Relaxed surfaces of YHfN2 (R-3m)

Miller indices refer to the conventional cell with roughly a = 3.3 Å, c = 16.1 Å. A slab's termination, or an adsorbate's site, needn't be the most stable one. Unless it was free, the lattice is the bulk crystal's, which may come from another functional.

A (10-14) slab (4 Hf, 8 N and 4 Y atoms), relaxed in r2SCAN:
16
Lattice="3.2969 0 0 0 6.6656 0 0 0 22.4858" pbc="T T F"
Y 1.648 1.755 7.732
N 0 3.571 7.709
N 0 6.641 7.784
Hf 1.648 5.103 7.891
N 1.648 5.171 9.945
Hf 0 0.106 10.116
N 1.648 1.636 10.062
Y 0 3.369 10.12
N 0 0.138 12.424
Hf 1.648 1.667 12.37
Y 1.648 5.07 12.366
N 0 3.268 12.541
Hf 0 3.336 14.594
N 1.648 1.798 14.702
Y 0 0.019 14.753
N 1.648 4.868 14.777

A (10-14) slab with H added as an adsorbate (1 H, 8 Hf, 16 N and 8 Y atoms), relaxed in r2SCAN with the first 16 atoms held:
33
Lattice="6.5938 0 0 0 6.6656 0 0 0 22.4858" pbc="T T F"
Y 1.648 1.755 6.482
Y 4.945 1.755 6.482
N 0 3.571 6.459
N 3.297 3.571 6.459
N 0 6.641 6.534
N 3.297 6.641 6.534
Hf 1.648 5.103 6.641
Hf 4.945 5.103 6.641
N 1.648 5.171 8.695
N 4.945 5.171 8.695
N 1.648 1.636 8.812
N 4.945 1.636 8.812
Hf 0 0.106 8.866
Hf 3.297 0.106 8.866
Y 0 3.369 8.87
Y 3.297 3.369 8.87
Hf 4.945 1.646 11.149
Hf 1.649 1.656 11.15
Y 1.649 5.085 11.129
Y 4.945 5.096 11.149
N 0 0.145 11.201
N 3.297 0.145 11.201
N 3.307 3.271 11.274
N 6.584 3.271 11.274
N 1.649 1.843 13.334
Hf 0.008 3.333 13.329
Hf 3.289 3.333 13.329
N 1.649 4.801 13.434
N 4.946 1.776 13.457
N 4.945 4.873 13.545
Y 0.061 0.008 13.71
Y 3.235 0.008 13.71
H 1.649 0.064 15.302

A (10-14) slab with H added as an adsorbate (1 H, 8 Hf, 16 N and 8 Y atoms), relaxed in r2SCAN with the first 16 atoms held:
33
Lattice="6.5938 0 0 0 6.6656 0 0 0 22.4858" pbc="T T F"
Y 1.648 1.755 6.482
Y 4.945 1.755 6.482
N 0 3.571 6.459
N 3.297 3.571 6.459
N 0 6.641 6.534
N 3.297 6.641 6.534
Hf 1.648 5.103 6.641
Hf 4.945 5.103 6.641
N 1.648 5.171 8.695
N 4.945 5.171 8.695
N 1.648 1.636 8.812
N 4.945 1.636 8.812
Hf 0 0.106 8.866
Hf 3.297 0.106 8.866
Y 0 3.369 8.87
Y 3.297 3.369 8.87
Y 1.627 5.057 11.139
Y 4.967 5.057 11.139
N 3.297 0.144 11.156
N 0 0.152 11.196
Hf 1.624 1.699 11.165
Hf 4.97 1.699 11.165
N 0 3.258 11.271
N 3.297 3.281 11.29
N 1.687 1.789 13.384
N 4.906 1.789 13.384
Hf 3.297 3.331 13.352
Y 3.297 0.015 13.505
N 1.646 4.891 13.524
N 4.948 4.891 13.524
Y 0 0.071 13.568
Hf 0 3.389 13.571
H 6.593 2.928 15.435

A (10-14) slab with S added as an adsorbate (8 Hf, 16 N, 1 S and 8 Y atoms), relaxed in r2SCAN with the first 16 atoms held:
33
Lattice="6.5938 0 0 0 6.6656 0 0 0 22.4858" pbc="T T F"
Y 1.648 1.755 6.482
Y 4.945 1.755 6.482
N 0 3.571 6.459
N 3.297 3.571 6.459
N 0 6.641 6.534
N 3.297 6.641 6.534
Hf 1.648 5.103 6.641
Hf 4.945 5.103 6.641
N 1.648 5.171 8.695
N 4.945 5.171 8.695
N 1.648 1.636 8.812
N 4.945 1.636 8.812
Hf 0 0.106 8.866
Hf 3.297 0.106 8.866
Y 0 3.369 8.87
Y 3.297 3.369 8.87
N 0 0.139 11.149
N 3.297 0.173 11.186
Hf 1.683 1.696 11.186
Hf 4.91 1.696 11.186
Y 1.683 5.067 11.173
Y 4.91 5.067 11.173
N 0 3.297 11.275
N 3.297 3.258 11.295
N 1.536 1.774 13.294
N 5.057 1.773 13.294
Hf -0.001 3.315 13.354
Y 0 0.011 13.554
N 1.662 4.886 13.554
N 4.932 4.887 13.554
Hf 3.297 3.365 13.66
Y 3.297 0.148 13.851
S 3.298 2.082 15.746

A (10-14) slab with S added as an adsorbate (8 Hf, 16 N, 1 S and 8 Y atoms), relaxed in r2SCAN with the first 16 atoms held:
33
Lattice="6.5938 0 0 0 6.6656 0 0 0 22.4858" pbc="T T F"
Y 1.648 1.755 6.482
Y 4.945 1.755 6.482
N 0 3.571 6.459
N 3.297 3.571 6.459
N 0 6.641 6.534
N 3.297 6.641 6.534
Hf 1.648 5.103 6.641
Hf 4.945 5.103 6.641
N 1.648 5.171 8.695
N 4.945 5.171 8.695
N 1.648 1.636 8.812
N 4.945 1.636 8.812
Hf 0 0.106 8.866
Hf 3.297 0.106 8.866
Y 0 3.369 8.87
Y 3.297 3.369 8.87
N 0.001 0.152 11.159
N 3.296 0.152 11.158
Hf 1.649 1.649 11.178
Hf 4.945 1.649 11.191
Y 1.649 5.089 11.154
Y 4.945 5.098 11.187
N 3.315 3.268 11.281
N 6.576 3.268 11.281
N 1.649 1.845 13.296
N 4.946 1.765 13.432
Hf 0.016 3.323 13.36
Hf 3.282 3.323 13.36
N 1.649 4.773 13.417
N 4.945 4.842 13.549
Y 0.059 6.662 13.902
Y 3.237 6.662 13.904
S 1.647 0.142 15.927

A (10-14) slab (8 Hf, 16 N and 8 Y atoms), relaxed in r2SCAN with the first 16 atoms held:
32
Lattice="6.5938 0 0 0 6.6656 0 0 0 22.4858" pbc="T T F"
Y 1.648 1.755 6.482
Y 4.945 1.755 6.482
N 0 3.571 6.459
N 3.297 3.571 6.459
N 0 6.641 6.534
N 3.297 6.641 6.534
Hf 1.648 5.103 6.641
Hf 4.945 5.103 6.641
N 1.648 5.171 8.695
N 4.945 5.171 8.695
N 1.648 1.636 8.812
N 4.945 1.636 8.812
Hf 0 0.106 8.866
Hf 3.297 0.106 8.866
Y 0 3.369 8.87
Y 3.297 3.369 8.87
Hf 1.649 1.666 11.123
Hf 4.945 1.666 11.124
Y 1.648 5.072 11.12
Y 4.945 5.072 11.12
N 0 0.137 11.177
N 3.297 0.136 11.177
N 0 3.27 11.289
N 3.297 3.27 11.289
Hf -0.001 3.336 13.342
Hf 3.297 3.336 13.343
N 1.648 1.798 13.446
N 4.945 1.798 13.446
Y 0 0.02 13.506
Y 3.297 0.019 13.507
N 1.649 4.869 13.528
N 4.945 4.869 13.527
